Relaxed point defects in PbZrO3 (Pbam)

Each is one defect in a periodic cell, named by the atoms that it adds and removes. Nearby atoms may have rearranged, and its site needn't be the most stable one. Unless it was free, the lattice is the bulk crystal's, which may come from another functional.

One interstitial Pb atom (O48Pb17Zr16, charge +2), loosely relaxed in r2SCAN:
81
Lattice="-5.9167 0 8.221 5.9167 0 8.221 0 11.8255 0" pbc="T T T"
O 0.001 3.022 1.814
O 0.103 6.046 2.032
Zr -1.413 7.456 2.037
O -0.235 9.088 1.981
O 0.159 0.153 2.367
Pb 2.563 0.415 4.107
O -1.693 1.643 4.098
Pb 0.506 2.332 4.091
O 1.601 4.409 4.094
Pb -1.777 4.753 4.085
O -1.677 7.373 4.096
Pb 1.841 7.406 4.135
O 1.504 10.12 4.096
Pb -1.088 10.631 4.11
O 0.163 0.146 5.816
O 3.106 5.834 5.811
O -2.721 5.681 6.001
O 0.145 6.08 6.137
O -2.81 11.629 6.097
Zr -1.642 1.441 6.214
Zr 1.497 4.55 6.225
Zr -1.408 7.447 6.156
O -3.239 8.597 6.23
O -0.249 9.099 6.202
Zr 1.469 10.243 6.249
Zr -4.387 10.358 6.168
O 2.951 2.883 6.273
O 2.702 8.629 6.33
O 3.125 11.654 6.316
O -0.005 3.027 6.374
O -2.964 2.906 6.555
Pb 1.311 1.496 7.906
Pb -1.694 4.507 7.955
Pb -4.214 7.381 8.14
Pb 4.57 10.392 8.061
O -1.139 1.071 8.181
O 4.77 1.071 8.232
O -4.121 4.849 8.195
O 1.785 4.84 8.215
O -1.757 7.148 8.195
O 4.15 7.158 8.215
O -4.765 10.564 8.176
O 1.151 10.56 8.238
Pb 1.697 7.364 8.277
Pb -1.353 10.387 8.362
Pb -4.601 1.485 8.528
Pb 4.24 4.512 8.478
O 2.968 2.92 9.866
O 0.081 2.948 9.965
O -2.953 2.899 10.129
O -3.183 8.66 10.059
O -2.807 11.674 10.095
Zr 4.275 1.437 10.202
Zr -1.375 1.556 10.164
Zr -4.424 4.561 10.189
Zr -1.408 7.352 10.235
O 2.685 8.607 10.184
O -0.26 9.079 10.169
Zr -4.444 10.241 10.172
Zr 1.529 10.351 10.247
Zr 1.426 4.434 10.271
O 3.083 11.648 10.317
O 3.171 5.698 10.41
O 0.141 6.03 10.353
O 0.139 0.079 10.596
O -2.824 5.845 10.597
Pb 1.201 1.399 12.306
O -1.248 1.761 12.316
O 1.696 4.192 12.318
Pb -1.81 4.411 12.309
Pb 1.744 7.531 12.32
O -1.599 7.72 12.32
O 1.313 9.958 12.32
Pb -1.06 10.084 12.315
O 0.157 0.095 14.043
O 0.163 6.048 14.289
Zr 1.43 4.433 14.364
Zr -1.398 7.351 14.403
Zr -1.366 1.561 14.471
O -0.272 9.091 14.47
O 0.058 2.976 14.672

One interstitial Pb atom (O48Pb17Zr16, charge +3, atomic moments summing to 0.9 μB), loosely relaxed in r2SCAN:
81
Lattice="-5.9167 0 8.221 5.9167 0 8.221 0 11.8255 0" pbc="T T T"
O 0.033 2.988 1.916
O -0.251 9.092 1.891
Zr -1.418 7.436 2.038
O 0.123 6.056 2.056
O 0.132 0.138 2.361
Pb 2.573 0.391 4.099
O -1.578 1.764 4.097
Pb 0.576 2.271 4.094
O 1.585 4.293 4.095
Pb -1.765 4.721 4.092
O -1.657 7.438 4.095
Pb 1.84 7.396 4.128
O 1.512 10.128 4.096
Pb -1.142 10.618 4.108
O 3.089 5.832 5.75
O 0.131 0.133 5.826
O -2.85 11.676 5.939
O -2.726 5.703 5.999
O 0.149 6.077 6.119
Zr -1.641 1.445 6.213
Zr 1.503 4.555 6.229
Zr -1.415 7.432 6.154
O -3.226 8.624 6.245
Zr -4.385 10.358 6.158
O 0.03 2.991 6.277
O 2.708 8.643 6.334
O -0.259 9.1 6.284
Zr 1.442 10.229 6.254
O 3.067 11.705 6.266
O 2.968 2.906 6.353
O -2.948 2.926 6.542
Pb 1.352 1.466 7.847
Pb -1.721 4.504 7.965
Pb -4.223 7.384 8.131
Pb 4.604 10.358 8.072
O -1.169 1.088 8.172
O 4.746 1.087 8.242
O -4.119 4.85 8.194
O 1.791 4.848 8.218
O -1.771 7.117 8.204
O 4.134 7.123 8.206
O -4.734 10.623 8.168
O 1.188 10.613 8.247
Pb 1.691 7.378 8.286
Pb -1.319 10.353 8.359
Pb 4.204 4.506 8.455
Pb -4.568 1.458 8.573
O 2.975 2.932 9.872
Zr -1.361 1.574 10.147
O -2.941 2.915 10.064
O 0.085 2.954 10.064
O -3.185 8.666 10.054
O -0.26 9.077 10.123
O -2.852 11.711 10.145
Zr 4.275 1.442 10.203
Zr -4.417 4.561 10.185
Zr -1.411 7.35 10.239
O 2.693 8.628 10.17
Zr -4.473 10.225 10.166
Zr 1.437 4.443 10.283
Zr 1.532 10.355 10.259
O 3.179 5.711 10.413
O 0.138 6.032 10.367
O 3.059 11.682 10.475
O 0.109 0.065 10.613
O -2.834 5.838 10.658
Pb 1.207 1.378 12.312
O -1.392 1.701 12.318
O 1.732 4.214 12.318
Pb -1.764 4.413 12.306
Pb 1.753 7.513 12.318
O -1.583 7.735 12.319
O 1.285 9.921 12.32
Pb -1.043 10.082 12.32
O 0.115 0.072 14.021
O 0.151 6.043 14.275
Zr 1.439 4.442 14.352
Zr -1.403 7.348 14.399
Zr -1.358 1.575 14.488
O -0.266 9.082 14.518
O 0.074 2.966 14.574

One interstitial Pb atom (O48Pb17Zr16, charge +1, atomic moments summing to 0.7 μB), relaxed in r2SCAN:
81
Lattice="-5.9167 0 8.221 5.9167 0 8.221 0 11.8255 0" pbc="T T T"
O 0.051 2.983 1.798
O -0.248 9.071 1.902
Zr -1.415 7.433 2.035
O 0.101 6.031 2.101
O 0.087 0.101 2.388
Pb 2.713 0.318 4.094
O -1.825 1.47 4.097
Pb 0.602 2.202 4.097
O 1.71 4.282 4.095
Pb -1.777 4.683 4.092
O -1.69 7.488 4.095
Pb 1.826 7.464 4.131
O 1.37 10.051 4.095
Pb -1.131 10.619 4.101
O 0.088 0.097 5.801
O 3.09 5.836 5.841
O -2.745 5.711 5.967
O 0.122 6.047 6.08
Zr -1.61 1.443 6.198
Zr 1.491 4.536 6.219
Zr -1.416 7.431 6.156
Zr -4.393 10.362 6.179
O -3.231 8.618 6.285
O 2.717 8.68 6.315
O -0.253 9.073 6.279
Zr 1.427 10.273 6.25
O -2.853 11.673 6.294
O 3.017 2.945 6.433
O 0.054 2.986 6.403
O 3.02 11.752 6.44
O -2.915 2.946 6.54
Pb 1.385 1.488 7.951
Pb -1.719 4.482 8.01
Pb 4.539 10.425 8.1
O -1.088 1.085 8.179
O 4.824 1.086 8.234
O -4.137 4.862 8.192
O 1.779 4.863 8.221
O -1.768 7.133 8.199
O 4.14 7.138 8.211
Pb -4.215 7.396 8.16
O -4.828 10.587 8.18
O 1.096 10.574 8.236
Pb 1.697 7.394 8.257
Pb -1.381 10.418 8.322
Pb 4.204 4.48 8.412
Pb -4.531 1.473 8.474
O 3.005 2.951 9.874
O -2.897 2.949 9.983
O 0.12 2.937 9.996
O -2.907 11.762 9.963
Zr -1.37 1.578 10.136
O 2.688 8.622 10.13
O -3.179 8.701 10.072
O 3.058 11.678 10.123
Zr 4.307 1.442 10.218
Zr -4.43 4.54 10.197
Zr -1.415 7.358 10.234
O -0.217 9.038 10.175
Zr -4.488 10.266 10.169
Zr 1.524 10.361 10.239
Zr 1.437 4.458 10.274
O 3.162 5.719 10.446
O 0.126 6.021 10.359
O 0.079 0.048 10.632
O -2.831 5.837 10.564
Pb 1.185 1.417 12.317
O -1.302 1.836 12.317
O 1.709 4.164 12.318
Pb -1.779 4.474 12.31
Pb 1.784 7.592 12.316
O -1.664 7.665 12.319
Pb -1.002 10.056 12.317
O 1.525 10.054 12.32
O 0.086 0.053 14.002
O 0.133 6.026 14.279
Zr 1.439 4.455 14.362
Zr -1.406 7.356 14.404
Zr -1.369 1.577 14.497
O -0.22 9.042 14.465
O 0.113 2.943 14.636

O in place of one Zr atom (O49Pb16Zr15, charge +2), loosely relaxed in r2SCAN:
80
Lattice="-5.9167 0 8.221 5.9167 0 8.221 0 11.8255 0" pbc="T T T"
O 0.201 2.984 1.651
O -0.128 8.961 1.752
O 0.675 4.259 2.014
O -0.386 5.074 2.292
O 0.002 0.085 2.435
Pb -1.891 4.367 3.906
Pb 1.291 1.378 4.066
O -1.349 2.123 4.13
Pb 1.806 7.513 4.106
O -1.314 7.708 4.068
O 1.301 9.975 4.11
Pb -1.144 10.285 4.226
O 1.436 3.822 4.359
O 3.252 5.559 5.573
O -2.6 5.667 5.606
O 0.075 0.09 5.776
O -2.865 11.742 5.967
O 3.058 11.748 5.982
Zr -1.353 7.344 6.116
Zr -4.352 10.346 6.137
Zr -1.508 1.511 6.211
Zr 4.386 1.525 6.208
O 0.332 6.177 6.217
O -3.205 8.586 6.235
O 2.659 8.567 6.24
Zr 1.558 10.368 6.185
Zr 1.377 4.391 6.294
O -0.259 9.118 6.342
O -2.983 2.88 6.524
O 0.034 2.929 6.647
O 2.934 2.892 6.69
O -4.034 5.087 7.951
Pb -4.577 1.608 8.121
Pb 1.605 7.385 8.13
Pb 1.286 1.539 8.208
Pb 4.228 4.358 8.2
O 4.17 7.058 8.175
O -1.733 7.209 8.205
Pb -4.195 7.402 8.207
Pb -1.258 10.254 8.191
Pb 4.777 10.282 8.162
O -4.685 10.668 8.199
O 1.203 10.665 8.225
O -1.244 1.043 8.251
O 4.704 1.198 8.264
O 1.879 4.938 8.269
Pb -1.931 4.497 8.425
O 0.22 2.837 10.031
O -2.736 3.004 10.075
O 3.191 3.146 10.054
O 2.836 8.835 10.122
O -0.175 9.111 10.065
Zr -1.469 1.407 10.241
Zr 1.401 4.474 10.245
Zr 4.324 7.546 10.246
O -3.135 8.724 10.158
Zr 4.348 1.418 10.265
Zr -1.358 7.437 10.286
Zr -4.367 10.351 10.264
Zr 1.484 10.393 10.304
O 0.183 6.074 10.414
O 2.871 0.12 10.525
O -2.92 11.796 10.506
O -2.666 5.824 10.611
O 3.066 5.907 10.708
O 0.035 0.085 10.813
Pb -2.509 4.204 11.94
Pb 1.33 1.419 12.342
O 1.762 4.051 12.283
O -1.572 7.81 12.326
O 1.309 9.977 12.338
O -1.528 2.251 12.391
Pb 1.68 7.377 12.43
Pb -1.211 10.314 12.422
O 0.058 0.1 14.031
O 0.278 6.136 14.103
Zr -1.391 7.293 14.327
Zr 1.439 4.429 14.354
O -0.255 9.042 14.568
O 0.095 2.934 14.709

O in place of one Zr atom (O49Pb16Zr15, charge +4), loosely relaxed in r2SCAN:
80
Lattice="-5.9167 0 8.221 5.9167 0 8.221 0 11.8255 0" pbc="T T T"
O 0.064 3.62 0.889
O -0.281 9.193 1.928
Zr -1.476 7.42 2.085
O 0.255 0.547 2.434
O -0.087 6.177 2.702
Pb -1.472 4.55 3.82
Pb 1.606 7.113 3.916
O -1.62 1.872 4.103
O 1.216 10.263 4.124
Pb 1.472 0.945 4.179
O -1.769 7.869 4.175
Pb -1.259 10.199 4.228
O 1.541 3.126 4.395
O 2.866 5.505 5.273
O 2.859 0.158 5.762
O 0.15 0.279 5.813
O 0.046 5.905 5.92
O -3.091 0.11 6.087
Zr -1.578 1.543 6.123
O -3.108 6.017 6.082
Zr -1.451 7.31 6.174
Zr 1.568 10.201 6.201
Zr -4.394 10.354 6.176
Zr 1.34 4.334 6.259
O -0.192 9.078 6.268
O 2.909 8.701 6.357
O -3.04 8.872 6.5
O -2.865 3.09 6.569
O -0.032 2.953 6.69
O 3.207 3.113 6.724
Pb 1.2 1.381 8.078
Pb 4.155 4.542 8.091
Pb -4.13 7.402 8.115
O 1.863 4.905 8.18
O -1.632 7.278 8.239
Pb -1.312 10.099 8.192
Pb 4.726 10.322 8.164
O 1.242 10.638 8.186
O -1.256 1.003 8.256
O 4.768 1.132 8.26
Pb -4.547 1.496 8.277
Pb -1.717 4.339 8.275
O -4.109 4.847 8.262
O 4.059 6.809 8.256
O -4.738 10.755 8.287
Pb 1.595 7.364 8.373
O -4.842 4.499 9.432
O 3.344 3.259 9.947
O 0.285 2.779 9.999
O -2.632 3.01 9.982
O 2.683 8.684 10.091
O -0.171 9.052 10.072
Zr -1.363 1.395 10.233
O 0.213 6.021 10.233
O -3.089 8.796 10.168
Zr 4.289 1.437 10.305
Zr 1.48 4.413 10.291
Zr -1.337 7.344 10.336
Zr -4.382 10.295 10.289
Zr 1.5 10.347 10.292
O 2.96 -0.001 10.369
O -2.775 5.874 10.725
O 2.999 5.923 10.713
O -2.982 0.089 10.807
O 0.01 11.802 10.82
Pb -2.547 4.072 11.864
O 1.584 4.097 12.316
Pb 1.737 7.451 12.259
Pb -1.228 10.307 12.29
O -1.456 2.23 12.37
O -1.22 7.654 12.379
O 1.406 9.957 12.371
Pb 1.342 1.469 12.461
O -0.163 11.692 14.021
Zr 1.42 4.378 14.287
Zr -1.387 7.328 14.328
Zr -1.428 1.513 14.443
O 0.34 2.612 14.546
O -0.303 5.534 14.644
O -0.049 8.754 14.804

O in place of one Zr atom (O49Pb16Zr15, charge -2), loosely relaxed in r2SCAN:
80
Lattice="-5.9167 0 8.221 5.9167 0 8.221 0 11.8255 0" pbc="T T T"
O 0.603 4.153 1.304
O 0.389 2.78 1.733
O -0.419 9.3 1.926
Zr 1.473 10.357 2.053
O 0.141 0.245 2.332
O 0.224 6.558 2.266
Pb 1.258 1.675 3.896
Pb 1.68 7.225 3.927
Pb -1.694 4.474 4.025
O -1.273 1.919 4.09
O -1.691 7.813 4.148
O 1.232 10.015 4.108
O 1.595 4.089 4.241
Pb -1.181 10.233 4.159
O 0.111 0.145 5.89
O -2.899 5.813 5.939
O 3.002 5.878 6.032
O 0.046 6.01 5.987
O 3.041 11.732 6.048
O -2.937 11.811 6.017
Zr -1.492 1.446 6.125
Zr 4.345 1.475 6.142
Zr 1.524 10.37 6.133
Zr 1.385 4.481 6.186
Zr -1.474 7.357 6.236
Zr -4.364 10.296 6.203
O -3.151 8.708 6.293
O -0.244 9.079 6.294
O 2.815 8.777 6.413
O -2.857 3.005 6.535
O 2.993 2.959 6.501
O 0.032 2.967 6.603
Pb -4.625 1.503 8.084
Pb 1.187 1.542 8.122
Pb 4.133 4.444 8.066
Pb 1.759 7.438 8.099
Pb 4.643 10.316 8.114
O -1.206 1.087 8.218
O 4.723 1.169 8.205
O 4.189 7.152 8.246
Pb -1.267 10.175 8.187
O -4.74 10.615 8.221
O 1.144 10.594 8.215
O 1.796 4.823 8.278
O -1.54 7.361 8.259
O -4.397 4.162 8.363
Pb -1.774 4.166 8.368
Pb -4.216 6.984 8.748
O 0.199 2.886 9.957
O -2.625 2.95 10.114
O 3.247 3.139 10.06
O 2.64 8.696 10.055
Zr 4.353 1.419 10.239
O -3.292 8.665 10.159
O -0.296 9.178 10.155
Zr -1.477 1.311 10.271
Zr 1.476 4.437 10.276
Zr -1.301 7.376 10.314
Zr 4.409 7.483 10.286
Zr 1.506 10.364 10.262
O -2.859 6.008 10.421
O 0.159 5.999 10.433
O -2.895 11.702 10.428
O 3.015 11.781 10.388
O 0.14 0.076 10.708
O 3.097 5.876 10.677
Pb -2.14 4.306 11.919
O -1.351 1.76 12.331
O 1.714 4.077 12.342
O 1.35 9.966 12.337
Pb 1.147 1.404 12.44
Pb 1.801 7.474 12.44
O -1.492 7.707 12.353
Pb -1.157 10.245 12.412
O 0.05 0.01 14.046
Zr 1.421 4.399 14.3
O 0.081 5.913 14.376
Zr -1.416 7.323 14.365
O 0.15 2.789 14.506
O -0.222 9.044 14.544

O in place of one Zr atom (O49Pb16Zr15, charge -4), loosely relaxed in r2SCAN:
80
Lattice="-5.9167 0 8.221 5.9167 0 8.221 0 11.8255 0" pbc="T T T"
O 0.129 2.651 1.757
O -0.315 9.149 1.854
O 0.479 6.57 1.978
Zr -1.474 7.398 2.072
O -0.506 5.498 2.159
O 0.016 11.788 2.394
Pb 1.387 2.073 3.533
Pb 1.801 7.068 3.92
Pb -1.128 10.404 3.993
O -1.435 1.752 4.112
Pb -1.788 4.448 4.122
O -1.448 7.704 4.111
O 1.287 9.947 4.11
O 1.684 4.241 4.254
O -2.942 5.916 5.695
O 3.009 5.905 5.92
O -0.131 11.635 5.985
O 2.999 11.744 6.016
O -2.979 0.029 6.064
Zr -1.492 1.49 6.141
O 0.005 5.857 6.106
Zr 1.547 10.331 6.101
Zr 4.345 1.434 6.154
Zr -1.387 7.348 6.154
Zr -4.319 10.328 6.178
Zr 1.443 4.406 6.264
O -3.007 8.783 6.294
O -2.842 3.019 6.416
O 0.178 2.791 6.46
O 3.072 2.964 6.483
O -0.036 8.847 6.514
O 2.863 8.77 6.455
Pb -1.165 10.355 8
O -4.182 4.913 8.073
Pb 1.765 7.401 8.103
O -1.162 1.095 8.24
O 4.712 1.052 8.194
Pb 1.241 1.524 8.192
Pb -4.725 1.564 8.216
O 4.239 7.043 8.222
O -1.793 7.066 8.214
Pb -4.235 7.278 8.188
Pb 4.695 10.289 8.19
O -4.691 10.6 8.222
O 1.226 10.677 8.216
Pb 4.394 4.335 8.34
O 1.872 4.799 8.281
Pb -2.089 4.434 8.645
O 0.187 2.819 10.021
O 3.181 3.091 10.025
O 2.756 8.677 10.018
O -3.24 8.594 10.135
O -0.199 9.075 10.051
Zr -1.39 7.424 10.243
Zr -1.445 1.332 10.278
Zr 4.394 1.424 10.283
O -2.784 2.874 10.277
Zr 1.424 4.438 10.269
Zr -4.386 10.312 10.28
Zr 1.539 10.312 10.252
O 0.095 5.99 10.392
O -2.879 11.702 10.399
O 3.024 11.709 10.391
O -2.71 5.855 10.626
O 0.125 0.017 10.679
O 2.893 5.929 10.775
Pb -1.938 4.37 12.177
O 1.649 4.015 12.302
O -1.531 7.75 12.324
O 1.349 10.002 12.331
Pb 1.199 1.4 12.416
O -1.265 1.73 12.356
Pb 1.709 7.291 12.367
Pb -1.096 10.259 12.415
O 0.1 5.975 14.145
O 0.05 11.816 14.054
Zr 1.442 4.399 14.359
Zr -1.418 7.336 14.361
O -0.161 9.014 14.547
O 0.14 2.826 14.667

O in place of one Zr atom (O49Pb16Zr15, charge -6), loosely relaxed in r2SCAN:
80
Lattice="-5.9167 0 8.221 5.9167 0 8.221 0 11.8255 0" pbc="T T T"
O -0.292 9.114 1.804
O 0.074 2.415 2.136
O 1.266 4.564 2.065
O -0.082 11.68 2.428
O -0.007 6.617 2.832
Pb -0.507 4.371 3.392
Pb 1.22 1.235 3.94
O -1.933 7.996 4.138
O 1.436 10.048 4.083
Pb -1.258 10.457 4.117
O -1.42 1.565 4.158
Pb 1.7 7.538 4.225
O 1.402 3.636 4.495
O -2.98 5.983 5.784
O 0.118 0.062 5.869
O 2.918 5.93 5.875
O 0.034 5.965 5.96
O -2.953 11.787 6.039
O 3.042 11.772 6.005
Zr -1.527 7.389 6.133
Zr -1.529 1.432 6.174
Zr 4.427 1.5 6.151
O -0.112 8.978 6.222
Zr -4.386 10.318 6.221
Zr 1.549 10.382 6.171
O -2.758 3.005 6.316
Zr 1.434 4.495 6.277
O 2.829 8.753 6.405
O -3.032 8.874 6.472
O 3.073 3.032 6.627
O 0.029 2.947 6.769
Pb -1.671 4.353 7.939
O -4.041 4.505 7.891
Pb 1.729 7.45 8.131
Pb -1.407 10.072 8.135
O -1.138 0.884 8.217
O 4.569 1.109 8.214
Pb 1.212 1.526 8.203
Pb 4.134 4.286 8.199
O 4.183 7.078 8.245
O -1.42 7.336 8.194
Pb 4.71 10.373 8.19
O 1.274 10.558 8.219
O -4.778 10.695 8.199
O 1.854 4.861 8.274
Pb -4.471 2.292 8.568
Pb -4.578 6.399 9.059
O -2.49 2.955 9.65
O 0.228 2.828 9.911
O 3.096 3.009 9.908
O 2.608 8.692 10.027
O -2.96 8.979 10.017
O -0.241 9.193 10.144
Zr -1.427 1.335 10.249
Zr -4.405 10.318 10.191
Zr 4.301 1.364 10.252
Zr 1.455 4.444 10.314
Zr -1.317 7.472 10.25
Zr 4.323 7.518 10.319
Zr 1.474 10.369 10.271
O -3.053 0.101 10.356
O 0.056 5.96 10.386
O 2.957 5.939 10.599
O -2.966 6.424 10.628
O 3.036 11.609 10.582
O 0.166 0.102 10.675
Pb -2.671 4.328 11.512
O 1.549 3.934 12.231
O -1.418 1.765 12.284
Pb 1.731 7.37 12.313
O -1.425 7.821 12.372
O 1.309 9.942 12.368
Pb -1.171 10.246 12.449
Pb 1.211 1.466 12.477
O 0.01 0.024 14.009
Zr 1.442 4.483 14.165
O 0.037 5.94 14.231
Zr -1.397 7.326 14.374
O 0.109 2.879 14.49
O -0.243 9.062 14.579

O in place of one Zr atom (O49Pb16Zr15, charge +3, atomic moments summing to 0.9 μB), loosely relaxed in r2SCAN:
80
Lattice="-5.9167 0 8.221 5.9167 0 8.221 0 11.8255 0" pbc="T T T"
O 0.205 3.3 1.337
O -0.32 9.232 1.924
O 0.242 0.473 2.452
O -0.038 6.194 2.573
Pb -1.44 4.533 3.746
Pb 1.624 7.136 3.897
O -1.57 1.885 4.127
O 1.187 10.234 4.109
Pb 1.466 0.983 4.164
O -1.729 7.811 4.168
Pb -1.264 10.153 4.19
O 1.502 3.161 4.319
O 2.968 5.458 5.317
O 2.883 0.109 5.7
O 0.184 0.322 5.826
O 0.112 5.93 5.886
O -3.06 0.088 6.055
Zr -1.581 1.541 6.13
Zr 4.437 1.532 6.229
O -2.989 5.93 6.232
Zr -1.4 7.293 6.161
Zr 1.551 10.214 6.178
Zr -4.401 10.358 6.16
Zr 1.379 4.303 6.267
O 2.857 8.732 6.276
O -0.221 9.1 6.269
O -3.081 8.827 6.461
O -2.913 3.052 6.638
O 2.994 2.917 6.701
O -0.083 2.998 6.722
Pb -4.111 7.389 8.05
Pb 1.232 1.413 8.071
Pb 4.233 4.421 8.116
O -1.275 0.984 8.246
Pb -4.57 1.482 8.203
Pb -1.706 4.338 8.234
O 1.798 4.896 8.179
O 4.078 7.088 8.198
O -1.594 7.342 8.238
Pb -1.338 10.07 8.173
Pb 4.697 10.296 8.161
O 1.25 10.628 8.188
O 4.735 1.128 8.273
Pb 1.673 7.37 8.314
O -4.75 10.738 8.272
O -4.338 4.707 8.444
O -4.797 4.29 9.665
O 0.244 2.816 9.975
O -2.617 3.01 9.974
O 3.277 3.177 10.042
O -3.138 8.773 10.146
O -0.226 9.115 10.092
Zr -1.384 1.392 10.203
Zr 4.447 7.426 10.234
O 2.642 8.675 10.165
Zr 4.289 1.412 10.331
Zr 1.484 4.414 10.26
O 0.233 6.06 10.296
Zr -1.331 7.355 10.332
Zr -4.395 10.296 10.28
Zr 1.473 10.349 10.277
O 2.947 11.814 10.436
O 3.044 5.903 10.622
O -2.759 5.868 10.733
O 0.038 0.036 10.832
O -2.988 0.084 10.796
Pb -2.53 4.065 11.857
Pb 1.744 7.458 12.225
O 1.609 4.129 12.315
Pb -1.248 10.302 12.313
Pb 1.288 1.439 12.423
O -1.454 2.227 12.374
O -1.278 7.751 12.354
O 1.374 9.958 12.366
O -0.095 11.796 14.006
Zr 1.435 4.409 14.255
Zr -1.352 7.362 14.327
O 0.02 5.871 14.459
O 0.195 2.783 14.642
O -0.09 8.889 14.758

O in place of one Zr atom (O49Pb16Zr15, charge +1, atomic moments summing to 0.9 μB), loosely relaxed in r2SCAN:
80
Lattice="-5.9167 0 8.221 5.9167 0 8.221 0 11.8255 0" pbc="T T T"
O 0.204 3.126 1.668
O -0.12 8.947 1.728
O 0.734 4.372 1.94
O -0.247 5.304 2.072
O 0.065 0.086 2.341
Pb -1.759 4.453 4.027
Pb 1.222 1.359 4.094
O -1.264 1.83 4.107
Pb 1.783 7.522 4.097
O -1.306 7.703 4.067
O 1.302 9.969 4.107
O 1.437 3.818 4.328
Pb -1.134 10.267 4.261
O 3.228 5.546 5.577
O -2.813 5.895 5.675
O 0.106 0.049 5.826
O -2.862 11.735 6.016
O 3.08 11.722 6.021
Zr -1.4 7.35 6.137
Zr -4.359 10.356 6.132
Zr -1.517 1.497 6.171
Zr 4.388 1.514 6.225
O 0.244 6.112 6.191
O 2.621 8.535 6.23
Zr 1.562 10.357 6.209
Zr 1.367 4.385 6.276
O -3.177 8.671 6.272
O -0.277 9.132 6.333
O -2.929 2.931 6.411
O 0.054 2.892 6.601
O 2.935 2.882 6.676
O -4.039 5.018 8.007
Pb -4.62 1.588 8.135
O -1.235 1.046 8.242
Pb 1.278 1.536 8.21
Pb 4.21 4.358 8.199
O 1.872 4.927 8.247
O 4.122 7.062 8.167
O -1.729 7.195 8.225
Pb 1.598 7.348 8.173
Pb -4.19 7.368 8.198
Pb -1.272 10.27 8.182
Pb 4.78 10.294 8.197
O 1.201 10.633 8.236
O -4.69 10.688 8.193
O 4.77 1.226 8.268
Pb -1.926 4.49 8.471
O 0.235 2.828 10.041
O 3.176 3.103 10.026
O -2.733 2.982 10.101
O 2.84 8.832 10.117
O -0.193 9.113 10.085
Zr -1.467 1.391 10.224
Zr 4.323 7.527 10.245
O -3.156 8.682 10.15
Zr 4.325 1.401 10.305
Zr 1.45 4.469 10.283
Zr -1.352 7.43 10.298
Zr -4.366 10.348 10.254
Zr 1.483 10.377 10.319
O 0.201 6.078 10.382
O 2.874 0.09 10.465
O -2.877 11.746 10.487
O -2.615 5.776 10.613
O 3.048 5.931 10.68
O 0.043 0.089 10.814
Pb -2.483 4.173 11.971
Pb 1.264 1.511 12.341
O 1.695 4.118 12.298
O -1.604 7.805 12.327
O 1.306 9.989 12.342
O -1.474 2.238 12.398
Pb -1.204 10.327 12.413
Pb 1.682 7.308 12.457
O 0.059 0.116 14.015
O 0.213 6.118 14.152
Zr -1.421 7.311 14.335
Zr 1.44 4.452 14.365
O -0.275 9.047 14.579
O 0.115 2.917 14.696

O in place of one Zr atom (O49Pb16Zr15, charge +5, atomic moments summing to 0.9 μB), loosely relaxed in r2SCAN:
80
Lattice="-5.9167 0 8.221 5.9167 0 8.221 0 11.8255 0" pbc="T T T"
O 0.029 3.568 0.933
O -0.272 9.191 1.936
Zr -1.472 7.424 2.083
O 0.227 0.531 2.468
O -0.057 6.147 2.613
Pb -1.465 4.562 3.81
Pb 1.594 7.107 3.896
O -1.699 1.919 4.094
O 1.222 10.257 4.133
Pb 1.488 0.954 4.182
O -1.745 7.838 4.17
Pb -1.238 10.193 4.217
O 1.55 3.134 4.407
O 2.872 5.52 5.291
O 2.846 0.161 5.771
O 0.123 0.302 5.792
O 0.032 5.901 5.908
O -3.127 0.15 6.093
Zr -1.583 1.562 6.118
O -3.15 6.028 6.125
Zr 1.33 4.347 6.246
Zr -1.454 7.311 6.181
Zr 1.578 10.188 6.198
Zr -4.399 10.361 6.167
O -0.188 9.074 6.273
O 2.922 8.686 6.368
O -3.041 8.873 6.503
O -2.885 3.117 6.639
O -0.063 2.983 6.693
O 3.239 3.122 6.733
Pb 1.196 1.376 8.064
Pb 4.122 4.555 8.054
Pb -4.121 7.466 8.103
O -1.27 1.023 8.249
Pb -4.515 1.454 8.247
O 1.842 4.91 8.169
O -1.617 7.276 8.241
Pb -1.288 10.12 8.198
Pb 4.725 10.329 8.16
O 1.238 10.654 8.177
O 4.771 1.115 8.253
Pb -1.644 4.332 8.285
O 4.063 6.743 8.274
O -4.728 10.742 8.287
O -4.204 4.861 8.369
Pb 1.565 7.374 8.38
O -4.833 4.409 9.478
O 3.401 3.33 9.866
O 0.277 2.803 9.98
O -2.631 3.028 9.984
O 2.709 8.705 10.06
O -0.15 9.043 10.071
Zr -1.365 1.409 10.235
O 0.205 6.012 10.221
O -3.09 8.79 10.167
Zr 4.31 1.456 10.287
Zr 1.48 4.432 10.286
Zr -1.342 7.348 10.334
Zr -4.383 10.297 10.295
Zr 1.516 10.356 10.285
O 2.945 0.048 10.353
O -2.773 5.873 10.739
O 2.987 5.941 10.726
O -2.993 0.101 10.806
O 0 11.797 10.799
Pb -2.526 4.077 11.879
O 1.605 4.085 12.318
Pb 1.739 7.458 12.265
Pb -1.225 10.312 12.268
Pb 1.386 1.454 12.436
O -1.466 2.227 12.371
O -1.192 7.624 12.386
O 1.422 9.972 12.364
O -0.184 11.652 14.032
Zr 1.431 4.358 14.282
Zr -1.401 7.318 14.321
Zr -1.409 1.501 14.437
O 0.366 2.575 14.533
O -0.347 5.452 14.706
O -0.032 8.715 14.815
